Relaxed structures from a DFT study of the gas-phase insertion MoO2Br2 + SiCl2 → MoO2(SiBrCl2)Br

They can include metastable forms and fragments. Learned potentials proposed many of the starting structures.

A free molecule (2 Br, 2 Cl, 1 Mo, 2 O and 1 Si atoms, singlet), relaxed in ωB97X-D3(BJ):
8
pbc="F F F"
Mo 0.881 0.88 -0.503
Br 1.319 0.149 -2.729
Cl -1.228 -0.192 2.491
Si -0.808 -0.668 0.569
Cl -2.516 -0.632 -0.533
Br 0.078 -2.672 0.465
O 2.135 0.775 0.584
O 0.138 2.36 -0.346
